Relaxed structures: P4mm BaTiO3(210) on C2/c VS4(11-1)

2 cells of BaTiO3(210) on 1 of VS4(11-1), with [001] along [1-10]; the film is strained by +3.6% and −0.7% in the plane and +0.0% along its normal. The learned potential PET-MAD placed the film on the substrate, for up to three pairs of terminations. DFT then relaxed up to 6 Å on each side of the interface, with the rest of the substrate held and the rest of the film rigid, and the same atoms of each slab alone.

The interface (22 Ba, 66 O, 64 S, 22 Ti and 16 V atoms), relaxed in r2SCAN+rVV10:
190
Lattice="8.1908 0 0 0.3857 9.0158 0 0 0 53.76" pbc="T T F"
S 1.699 1.77 6.503
S 8.234 4.47 6.508
S 4.492 8.752 6.533
S 3.173 3.031 7.089
S 5.238 5.632 7.148
S 7.129 3.146 7.573
S 3.028 7.844 7.603
S 7.676 7.788 7.613
V 2.952 1.054 8.383
V 1.176 3.146 8.367
V 7.258 5.567 8.374
V 5.439 7.631 8.396
S 5.195 1.031 9.178
S 1.483 5.374 9.152
S 5.028 5.406 9.151
S 7.475 7.574 9.618
S 0.947 1.178 9.669
S 2.447 2.432 10.235
S 8.229 4.449 10.231
S 4.455 8.747 10.252
S 1.911 7.703 12.048
S 5.953 3.006 12.062
S 3.532 5.01 12.058
S 5.022 6.271 12.599
S 7.114 8.906 12.656
S 4.524 2.079 13.14
S 0.79 6.423 13.129
S 0.982 2.04 13.175
V 6.931 1.88 13.922
V 4.821 4.316 13.92
V 3.043 6.401 13.91
V 0.933 8.836 13.908
S 7.073 4.293 14.701
S 3.339 8.638 14.69
S 6.882 8.676 14.655
S 0.749 1.81 15.174
S 2.841 4.446 15.231
S 5.952 3.013 15.782
S 4.332 5.707 15.772
S 1.911 7.71 15.768
S 3.461 1.954 17.672
S 7.888 6.273 17.686
S 5.467 8.276 17.682
S 6.571 0.521 18.223
S 0.473 3.157 18.28
S 2.339 0.674 18.753
S 2.917 5.306 18.799
S 6.459 5.345 18.764
V 4.592 0.651 19.534
V 2.482 3.087 19.532
V 0.675 5.146 19.546
V 6.756 7.582 19.544
S 0.24 2.927 20.279
S 4.889 2.888 20.314
S 0.818 7.559 20.325
S 2.684 5.077 20.798
S 4.777 7.712 20.855
S 3.46 1.96 21.392
S 7.887 6.279 21.406
S 6.266 8.973 21.396
S 1.187 0.583 23.296
S 7.016 2.612 23.264
S 5.419 5.316 23.252
S 2.351 6.439 23.783
S 0.325 3.801 23.936
S 4.263 3.991 24.244
S 8.278 8.618 24.256
S 4.731 8.604 24.452
V 6.489 3.939 25.14
V 4.316 6.375 25.076
V 2.478 8.384 25.111
V 8.156 1.821 25.187
S 2.066 6.156 25.775
S 6.846 6.192 25.961
S 2.177 1.739 26.071
S 5.982 1.915 26.203
S 4.425 8.299 26.439
S 0.938 0.378 26.92
S 5.333 5.218 26.878
S 7.81 3.196 27.135
O 0.985 3.986 27.794
O 4.037 3.299 28.62
Ti 5.874 2.917 28.685
Ti 2.238 3.121 28.933
O 2.281 7.606 28.93
O 6.284 7.65 28.904
Ba 8.29 6.121 29.401
O 6.04 1.445 29.623
O 1.892 1.538 29.637
Ba 4.228 6.077 29.664
O 6.399 4.109 29.921
Ti 6.221 8.586 30.349
O 2.083 4.217 30.377
Ti 2.141 8.586 30.364
O 4.375 8.68 30.606
O 8.488 8.656 30.557
Ba 8.063 2.295 31.411
O 6.333 6.825 31.434
Ba 4.02 2.286 31.515
O 2.222 6.86 31.479
O 4.325 5.081 32.201
O 8.33 5.103 32.238
O 1.964 0.653 32.346
Ti 1.963 5.1 32.309
O 6.064 0.642 32.354
Ti 6.146 5.155 32.399
O 2.091 3.385 33.118
O 6.206 3.371 33.079
Ba 8.341 7.81 33.132
Ba 4.209 7.79 33.152
Ti 1.845 1.348 34.052
Ti 5.941 1.348 34.052
O 4.09 1.482 34.073
O 8.185 1.482 34.073
O 2.189 6.011 34.093
O 6.285 6.011 34.093
Ba 4.079 4.124 34.952
Ba 8.174 4.124 34.952
O 2.303 8.734 34.952
O 6.398 8.734 34.952
Ti 2.077 6.757 35.83
Ti 6.172 6.757 35.83
O 2.035 2.405 35.871
O 6.13 2.405 35.871
O 4.321 6.892 35.852
O 8.416 6.892 35.852
Ba 3.924 0.517 36.731
Ba 8.02 0.517 36.731
O 2.148 5.127 36.731
O 6.244 5.127 36.731
Ti 1.922 3.151 37.609
Ti 6.018 3.151 37.609
O 4.167 3.285 37.63
O 8.262 3.285 37.63
O 2.266 7.814 37.65
O 6.362 7.814 37.65
O 1.994 1.521 38.509
O 6.09 1.521 38.509
Ba 4.156 5.927 38.509
Ba 8.251 5.927 38.509
O 2.112 4.208 39.428
O 6.208 4.208 39.428
Ti 2.154 8.56 39.387
Ti 6.249 8.56 39.387
O 4.398 8.695 39.408
O 8.494 8.695 39.408
Ba 4.001 2.321 40.288
Ba 8.097 2.321 40.288
O 2.225 6.931 40.288
O 6.321 6.931 40.288
O 1.958 0.602 41.206
O 6.053 0.602 41.206
Ti 1.999 4.954 41.166
Ti 6.095 4.954 41.166
O 4.244 5.089 41.187
O 8.339 5.089 41.187
O 2.071 3.324 42.066
O 6.167 3.324 42.066
Ba 4.233 7.73 42.066
Ba 8.328 7.73 42.066
Ti 1.823 1.33 42.958
Ti 5.918 1.33 42.958
O 4.103 1.46 42.98
O 8.199 1.46 42.98
O 2.193 5.983 42.959
O 6.288 5.983 42.959
Ba 4.079 4.177 43.782
Ba 8.174 4.177 43.782
O 2.307 8.706 43.861
O 6.403 8.706 43.861
O 2.046 2.387 44.669
O 6.142 2.387 44.669
O 4.313 6.896 44.734
O 8.409 6.896 44.734
Ti 2.093 6.881 44.751
Ti 6.189 6.881 44.751
O 2.179 5.149 45.73
O 6.274 5.149 45.73
Ba 3.966 0.545 45.895
Ba 8.062 0.545 45.895
Ti 1.96 3.156 46.323
Ti 6.055 3.156 46.323
O 4.196 3.494 46.508
O 8.291 3.494 46.508
O 2.23 7.656 46.464
O 6.326 7.656 46.464
Ba 4.169 6.037 47.171
Ba 8.265 6.037 47.171
O 2.113 1.746 47.314
O 6.209 1.746 47.314

The strained slab of P4mm BaTiO3(210) alone (22 Ba, 66 O and 22 Ti atoms), relaxed in r2SCAN+rVV10:
110
Lattice="8.1908 0 0 0.3857 9.0158 0 0 0 32" pbc="T T F"
O 0.175 3.442 6.583
O 4.27 3.442 6.583
Ti 1.933 3.132 7.016
Ti 6.028 3.132 7.016
O 2.197 7.658 6.993
O 6.293 7.658 6.993
Ba 4.187 6.134 7.645
Ba 8.283 6.134 7.645
O 1.96 1.555 7.751
O 6.056 1.555 7.751
O 2.128 4.249 8.408
O 6.223 4.249 8.408
Ti 2.112 8.603 8.447
Ti 6.208 8.603 8.447
O 4.369 8.704 8.668
O 8.465 8.704 8.668
O 2.216 6.893 9.535
O 6.312 6.893 9.535
Ba 3.977 2.317 9.565
Ba 8.072 2.317 9.565
O 4.258 5.142 10.315
O 8.353 5.142 10.315
O 1.947 0.682 10.439
O 6.042 0.682 10.439
Ti 1.983 5.144 10.433
Ti 6.078 5.144 10.433
O 2.076 3.414 11.194
O 6.172 3.414 11.194
Ba 4.208 7.827 11.242
Ba 8.304 7.827 11.242
Ti 1.826 1.38 12.142
Ti 5.922 1.38 12.142
O 4.071 1.514 12.163
O 8.166 1.514 12.163
O 2.171 6.043 12.182
O 6.266 6.043 12.182
Ba 4.06 4.156 13.042
Ba 8.155 4.156 13.042
O 2.284 8.766 13.042
O 6.379 8.766 13.042
Ti 2.058 6.789 13.92
Ti 6.153 6.789 13.92
O 4.302 6.924 13.941
O 8.398 6.924 13.941
O 2.016 2.437 13.961
O 6.112 2.437 13.961
Ba 3.905 0.549 14.82
Ba 8.001 0.549 14.82
O 2.13 5.159 14.82
O 6.225 5.159 14.82
Ti 1.903 3.183 15.698
Ti 5.999 3.183 15.698
O 4.148 3.317 15.72
O 8.243 3.317 15.72
O 2.248 7.846 15.739
O 6.343 7.846 15.739
O 1.975 1.553 16.599
O 6.071 1.553 16.599
Ba 4.137 5.959 16.599
Ba 8.232 5.959 16.599
O 2.093 4.24 17.518
O 6.189 4.24 17.518
Ti 2.135 8.592 17.477
Ti 6.23 8.592 17.477
O 4.379 8.727 17.498
O 8.475 8.727 17.498
Ba 3.982 2.353 18.377
Ba 8.078 2.353 18.377
O 2.207 6.963 18.377
O 6.302 6.963 18.377
O 1.939 0.633 19.296
O 6.035 0.633 19.296
Ti 1.981 4.986 19.256
Ti 6.076 4.986 19.256
O 4.225 5.121 19.277
O 8.32 5.121 19.277
O 2.052 3.356 20.156
O 6.148 3.356 20.156
Ba 4.214 7.762 20.156
Ba 8.309 7.762 20.156
Ti 1.804 1.362 21.047
Ti 5.899 1.362 21.047
O 2.174 6.015 21.048
O 6.269 6.015 21.048
O 4.084 1.492 21.07
O 8.18 1.492 21.07
Ba 4.06 4.209 21.872
Ba 8.155 4.209 21.872
O 2.288 8.738 21.951
O 6.384 8.738 21.951
O 2.028 2.419 22.759
O 6.123 2.419 22.759
Ti 2.075 6.913 22.841
O 4.295 6.928 22.824
Ti 6.17 6.913 22.841
O 8.39 6.928 22.824
O 2.16 5.181 23.82
O 6.255 5.181 23.82
Ba 3.947 0.577 23.985
Ba 8.043 0.577 23.985
Ti 1.941 3.188 24.412
Ti 6.036 3.188 24.412
O 4.177 3.526 24.597
O 8.272 3.526 24.597
O 2.212 7.688 24.553
O 6.307 7.688 24.553
Ba 4.15 6.069 25.261
Ba 8.246 6.069 25.261
O 2.094 1.778 25.404
O 6.19 1.778 25.404

The interface (22 Ba, 66 O, 64 S, 22 Ti and 16 V atoms), relaxed in r2SCAN+rVV10:
190
Lattice="8.1908 0 0 0.3857 9.0158 0 0 0 56" pbc="T T F"
S 1.699 1.77 7.343
S 8.234 4.47 7.348
S 4.492 8.752 7.373
S 3.173 3.031 7.929
S 5.238 5.632 7.987
S 7.129 3.146 8.412
S 3.028 7.844 8.443
S 7.676 7.788 8.453
V 2.952 1.054 9.223
V 1.176 3.146 9.207
V 7.258 5.567 9.214
V 5.439 7.631 9.236
S 5.195 1.031 10.018
S 1.483 5.374 9.992
S 5.028 5.406 9.991
S 0.947 1.178 10.509
S 7.475 7.574 10.458
S 2.447 2.432 11.075
S 8.229 4.449 11.071
S 4.455 8.747 11.092
S 5.953 3.006 12.902
S 3.532 5.01 12.898
S 1.911 7.703 12.888
S 5.022 6.271 13.438
S 7.114 8.906 13.496
S 0.982 2.04 14.015
S 4.524 2.079 13.98
S 0.79 6.423 13.969
V 3.043 6.401 14.749
V 0.933 8.836 14.748
V 6.931 1.88 14.762
V 4.821 4.316 14.76
S 7.073 4.293 15.54
S 3.339 8.638 15.53
S 6.882 8.676 15.495
S 0.749 1.81 16.014
S 2.841 4.446 16.071
S 5.952 3.013 16.622
S 4.332 5.707 16.612
S 1.911 7.71 16.608
S 3.461 1.954 18.512
S 7.888 6.273 18.526
S 5.467 8.276 18.522
S 6.571 0.521 19.063
S 0.473 3.157 19.12
S 2.339 0.674 19.593
S 2.917 5.306 19.639
S 6.459 5.345 19.604
V 4.592 0.651 20.374
V 2.482 3.087 20.372
V 0.675 5.146 20.386
V 6.756 7.582 20.384
S 0.24 2.927 21.119
S 4.889 2.888 21.154
S 0.818 7.559 21.165
S 2.684 5.077 21.638
S 4.777 7.712 21.695
S 3.46 1.96 22.232
S 7.887 6.279 22.246
S 6.266 8.973 22.236
S 1.229 0.454 24.1
S 6.988 2.484 24.101
S 5.335 5.196 24.1
S 0.288 3.757 24.64
S 2.344 6.367 24.803
S 4.247 3.902 25.215
S 4.82 8.508 25.15
S 8.383 8.582 25.237
V 0.096 1.811 25.963
V 6.508 3.853 25.96
V 4.399 6.324 25.982
V 2.603 8.403 25.99
S 2.365 1.819 26.687
S 6.816 6.113 26.728
S 2.176 6.183 26.817
S 6.3 1.898 27.235
S 4.685 8.379 27.166
S 7.77 3.15 27.837
S 1.331 0.563 27.881
S 5.38 5.186 27.853
O 1.429 3.201 29.691
O 5.349 2.959 29.893
Ba 7.454 7.264 29.947
Ba 3.39 7.232 30.007
O 3.42 4.74 30.74
O 7.438 4.679 30.674
O 1.296 8.937 30.739
O 5.439 8.914 30.706
Ti 5.26 4.428 30.85
Ti 1.113 4.462 30.864
Ba 3.205 1.86 31.24
Ba 7.251 1.818 31.387
O 1.316 6.354 31.379
O 5.459 6.39 31.476
O 3.335 8.117 32.449
Ti 5.55 8.224 32.396
Ti 1.439 8.254 32.421
O 1.141 3.544 32.456
O 5.27 3.619 32.51
O 7.446 8.125 32.462
O 5.115 0.903 33.318
O 1.006 0.873 33.351
Ba 3.33 5.458 33.383
Ba 7.402 5.465 33.385
O 3.082 2.664 34.204
O 7.182 2.657 34.211
O 1.274 7.136 34.237
Ti 1.271 2.732 34.268
Ti 5.364 2.733 34.264
O 5.372 7.156 34.251
Ba 3.121 0.027 35.087
Ba 7.202 0.021 35.103
O 1.17 4.418 35.089
O 5.268 4.424 35.112
O 1.055 1.768 36.025
O 5.15 1.768 36.025
O 3.25 6.297 36.006
O 7.346 6.297 36.006
Ti 1.399 6.431 35.985
Ti 5.495 6.431 35.985
Ba 3.261 3.655 36.885
Ba 7.357 3.655 36.885
O 1.328 8.061 36.885
O 5.423 8.061 36.885
O 3.019 0.887 37.784
O 7.114 0.887 37.784
Ti 1.168 1.022 37.763
Ti 5.263 1.022 37.763
O 1.209 5.374 37.804
O 5.305 5.374 37.804
O 1.096 2.652 38.664
O 5.191 2.652 38.664
Ba 3.416 7.261 38.664
Ba 7.511 7.261 38.664
Ti 1.322 4.628 39.542
Ti 5.418 4.628 39.542
O 3.173 4.494 39.563
O 7.268 4.494 39.563
O 1.364 8.981 39.582
O 5.459 8.981 39.582
Ba 3.184 1.852 40.442
Ba 7.28 1.852 40.442
O 1.25 6.258 40.442
O 5.346 6.258 40.442
O 3.327 8.1 41.341
O 7.423 8.1 41.341
Ti 1.476 8.234 41.32
Ti 5.572 8.234 41.32
O 1.132 3.571 41.361
O 5.228 3.571 41.361
O 1.019 0.848 42.221
O 5.114 0.848 42.221
Ba 3.338 5.458 42.221
Ba 7.434 5.458 42.221
O 3.096 2.69 43.12
O 7.191 2.69 43.12
Ti 1.245 2.825 43.099
Ti 5.34 2.825 43.099
O 1.286 7.178 43.139
O 5.382 7.178 43.139
Ba 3.109 0.105 44.02
Ba 7.205 0.105 44.02
O 1.177 4.517 44.011
O 5.272 4.517 44.011
O 1.047 1.859 44.81
O 5.143 1.859 44.81
Ti 1.409 6.445 44.835
Ti 5.505 6.445 44.835
O 3.235 6.284 44.957
O 7.33 6.284 44.957
Ba 3.249 3.542 45.704
Ba 7.345 3.542 45.704
O 1.312 8.072 45.729
O 5.408 8.072 45.729
O 2.998 0.881 46.598
O 7.094 0.881 46.598
Ti 1.16 0.875 46.799
Ti 5.255 0.875 46.799
O 1.186 5.437 46.872
O 5.281 5.437 46.872
O 1.13 2.766 47.535
O 5.226 2.766 47.535
Ba 3.43 7.379 47.637
Ba 7.525 7.379 47.637
O 1.394 8.897 48.231
O 5.489 8.897 48.231
Ti 1.29 4.346 48.266
Ti 5.385 4.346 48.266
O 3.088 4.607 48.691
O 7.183 4.607 48.691

The strained slab of P4mm BaTiO3(210) alone (22 Ba, 66 O and 22 Ti atoms), relaxed in r2SCAN+rVV10:
110
Lattice="8.1908 0 0 0.3857 9.0158 0 0 0 32" pbc="T T F"
O 1.306 3.036 6.557
O 5.401 3.033 6.559
Ba 3.393 7.22 6.753
Ba 7.488 7.221 6.753
O 1.35 8.905 7.436
O 5.445 8.905 7.436
O 3.367 4.697 7.46
O 7.46 4.697 7.459
Ti 1.15 4.41 7.604
Ti 5.247 4.409 7.604
Ba 3.215 1.842 8.008
Ba 7.31 1.841 8.012
O 1.337 6.362 8.146
O 5.433 6.363 8.147
Ti 1.457 8.237 9.138
Ti 5.552 8.236 9.137
O 1.158 3.567 9.237
O 5.254 3.568 9.237
O 3.357 8.104 9.179
O 7.453 8.104 9.179
O 1.02 0.866 10.064
O 5.115 0.866 10.064
Ba 3.327 5.443 10.126
Ba 7.422 5.444 10.126
O 3.093 2.643 10.95
O 7.189 2.642 10.95
Ti 1.282 2.719 11.008
Ti 5.377 2.719 11.008
O 1.289 7.131 10.976
O 5.384 7.131 10.977
Ba 3.124 0.007 11.83
Ba 7.219 0.007 11.83
O 1.182 4.406 11.843
O 5.278 4.406 11.843
O 3.26 6.28 12.744
O 7.356 6.28 12.744
Ti 1.409 6.415 12.723
Ti 5.505 6.415 12.723
O 1.065 1.752 12.763
O 5.16 1.752 12.763
Ba 3.271 3.639 13.623
Ba 7.367 3.639 13.623
O 1.337 8.045 13.623
O 5.433 8.045 13.623
O 3.029 0.871 14.522
O 7.124 0.871 14.522
Ti 1.178 1.005 14.501
Ti 5.273 1.005 14.501
O 1.219 5.358 14.542
O 5.315 5.358 14.542
O 1.106 2.635 15.401
O 5.202 2.635 15.401
Ba 3.426 7.245 15.401
Ba 7.521 7.245 15.401
O 3.183 4.477 16.301
O 7.279 4.477 16.301
Ti 1.332 4.612 16.28
Ti 5.428 4.612 16.28
O 1.374 8.964 16.32
O 5.469 8.964 16.32
Ba 3.194 1.836 17.18
Ba 7.29 1.836 17.18
O 1.26 6.242 17.18
O 5.356 6.242 17.18
O 1.142 3.555 18.099
O 5.238 3.555 18.099
O 3.337 8.084 18.079
O 7.433 8.084 18.079
Ti 1.486 8.218 18.058
Ti 5.582 8.218 18.058
O 1.029 0.832 18.958
O 5.124 0.832 18.958
Ba 3.348 5.442 18.958
Ba 7.444 5.442 18.958
Ti 1.255 2.809 19.837
Ti 5.35 2.809 19.837
O 3.106 2.674 19.858
O 7.201 2.674 19.858
O 1.296 7.161 19.877
O 5.392 7.161 19.877
O 1.187 4.501 20.749
O 5.282 4.501 20.749
Ba 3.119 0.089 20.757
Ba 7.215 0.089 20.757
O 1.057 1.843 21.548
O 5.153 1.843 21.548
Ti 1.419 6.429 21.573
Ti 5.515 6.429 21.573
O 3.245 6.268 21.695
O 7.34 6.268 21.695
Ba 3.259 3.525 22.441
Ba 7.355 3.525 22.441
O 1.323 8.056 22.466
O 5.418 8.056 22.466
O 3.008 0.865 23.336
O 7.104 0.865 23.336
Ti 1.17 0.859 23.537
Ti 5.265 0.859 23.537
O 1.196 5.421 23.609
O 5.291 5.421 23.609
O 1.14 2.749 24.272
O 5.236 2.749 24.272
Ba 3.44 7.363 24.374
Ba 7.535 7.363 24.374
Ti 1.3 4.33 25.003
Ti 5.395 4.33 25.003
O 1.404 8.88 24.968
O 5.499 8.88 24.968
O 3.098 4.59 25.428
O 7.193 4.59 25.428
